Relaxed structures from a DFT study of Cl on O's site in amorphous In-Ga oxide (In:Ga = 2:1)

They can include metastable forms and reference structures, such as a clean host or a free molecule. Learned potentials proposed many of the starting structures, and made any amorphous part.

A periodic cell (Ga24In48O108), relaxed in r2SCAN:
180
Lattice="13.2038 0 0 0 13.2038 0 0 0 13.2038" pbc="T T T"
O 12.181 0.395 0.074
In 2.417 1.46 0.071
O 10.997 3.062 0.069
In 3.965 5.397 0.096
O 13.122 5.728 0.124
O 8.036 7.493 0.138
In 7.472 5.455 0.258
In 5.542 2.416 0.367
O 9.816 5.556 0.375
O 8.952 0.618 0.471
O 11.872 8.265 0.594
Ga 4.882 10.665 0.613
O 3.047 10.291 0.696
O 5.685 4.401 0.774
In 9.962 7.598 0.876
Ga 12.321 2.102 1.018
O 8.255 3.509 1.085
In 12.67 10.155 1.074
Ga 2.185 11.904 1.06
In 10.599 12.644 1.104
O 3.577 2.778 1.203
Ga 2.609 8.575 1.274
O 6.243 0.823 1.535
O 3.043 0.131 1.766
In 12.977 6.824 1.867
O 6.443 6.521 1.994
In 9.975 4.315 2.138
O 0.912 8.661 2.096
O 3.631 5.336 2.215
O 0.87 11.393 2.232
O 5.289 11.03 2.399
O 11.879 0.807 2.494
O 11.38 11.074 2.476
In 8.056 1.12 2.603
O 11.887 3.374 2.598
Ga 2.932 3.65 2.639
O 11.082 6.333 2.561
O 8.983 8.583 2.555
O 8.979 12.435 2.617
Ga 5.49 5.204 2.849
O 3.456 8.515 2.947
In 4.763 13.049 2.896
O 1.072 5.737 3.048
In 9.41 10.527 3.023
Ga 7.668 7.327 3.067
O 1.452 2.701 3.205
O 9.436 2.427 3.442
O 8.651 5.747 3.432
O 6.536 3.86 3.63
In 12.761 12.405 3.647
In 1.535 9.832 3.821
Ga 11.129 1.827 3.897
In 2.805 6.7 3.912
O 6.457 0.545 4.132
In 0.128 4.108 4.113
In 5.01 9.757 4.129
O 3.797 3.358 4.274
O 4.77 6.058 4.389
O 6.754 8.206 4.422
In 10.539 6.555 4.572
O 3.175 10.934 4.578
O 3.828 0.718 4.652
Ga 2.238 1.726 4.652
In 5.608 2.368 4.836
Ga 7.958 4.452 4.817
O 13.103 10.701 4.833
O 1.052 0.259 4.933
O 12.116 8.021 4.889
O 11.327 0.053 5.015
O 9.94 10.415 5.003
O 6.669 10.911 5.054
O 12.137 2.567 5.283
O 12.222 5.384 5.332
O 1.784 8.356 5.285
Ga 11.668 9.667 5.445
O 9.614 4.834 5.585
O 1.968 5.688 5.569
Ga 6.867 12.65 5.617
Ga 5.683 6.937 5.755
O 4.627 8.501 5.836
In 7.971 9.38 5.831
O 8.495 0.252 5.942
O 7.466 2.893 5.891
O 9.424 7.812 5.867
O 1.664 2.984 5.975
O 7.089 5.67 6.054
In 0.332 6.889 6.104
In 2.51 12.207 6.129
In 3.356 4.3 6.173
In 10.058 12.152 6.375
In 12.732 0.712 6.519
Ga 3.014 8.85 6.617
In 11.132 3.921 6.684
O 4.881 2.815 6.821
Ga 8.396 1.791 7.124
O 4.674 5.752 7.056
O 11.405 10.236 7.185
O 5.967 13.044 7.224
In 8.711 6.515 7.332
O 8.551 10.871 7.308
O 3.029 0.569 7.444
O 7.138 8.17 7.397
O 3.154 10.517 7.413
O 10.166 2.229 7.515
O 0.79 12.304 7.462
Ga 4.717 1.143 7.704
Ga 1.017 3.403 7.733
In 6.209 4.364 7.688
O 12.8 4.518 7.877
O 2.439 7.714 7.913
O 11.319 12.876 7.935
O 12.945 7.369 8.018
O 0.279 1.786 8.121
O 10.135 5.091 8.221
O 2.582 4.15 8.433
O 7.519 2.985 8.538
In 9.86 9.671 8.542
O 8.379 0.486 8.676
In 12.66 11.182 8.653
In 3.553 6.145 8.809
In 7.274 11.828 8.821
O 7.41 5.723 8.883
O 9.84 7.665 8.894
Ga 6.45 8.587 9.026
O 5.715 10.315 8.987
In 1.58 0.404 9.051
Ga 3.874 10.612 9.098
In 11.864 5.952 9.179
Ga 1.056 8.016 9.225
In 10.447 1.111 9.318
O 4.935 1.6 9.497
O 0.83 9.807 9.533
O 5.088 7.469 9.606
O 4.998 4.672 9.671
In 8.847 4.367 9.764
O 3.161 12.243 9.842
O 8.402 10.398 9.949
O 11.289 10.229 10.028
In 7.142 1.607 10.06
In 3.592 3.214 10.337
O 2.351 7.014 10.365
O 0.205 12.411 10.369
O 1.846 2.001 10.488
Ga 6.234 5.953 10.497
O 12.109 1.678 10.63
O 9.245 2.497 10.605
O 12.928 7.252 10.63
Ga 9.291 7.378 10.642
O 7.448 7.861 10.558
O 6.579 12.793 10.624
O 3.375 9.825 10.691
O 10.29 5.771 10.794
O 12.946 4.473 10.886
O 10.363 12.923 10.938
In 4.538 13.156 11.091
Ga 0.275 2.725 11.2
In 1.656 10.996 11.181
O 7.532 4.907 11.413
In 9.764 10.989 11.433
Ga 12.114 0.022 11.497
In 4.044 8.072 11.511
In 12.113 8.935 11.551
In 1.183 5.935 11.721
O 9.99 8.598 11.829
O 2.758 4.503 11.866
O 4.134 1.774 12.044
O 5.285 6.454 12.059
O 6.998 1.766 12.159
In 7.364 9.102 12.312
In 11.439 4.93 12.402
O 0.549 9.835 12.496
O 2.016 12.632 12.583
In 9.045 2.451 12.679
O 5.387 9.23 12.832
O 8.121 10.968 12.853
O 5.157 12.225 12.903
In 7.182 12.857 12.865
O 11.186 11.07 12.963
O 0.617 2.508 13.101
O 2.792 7.3 13.183
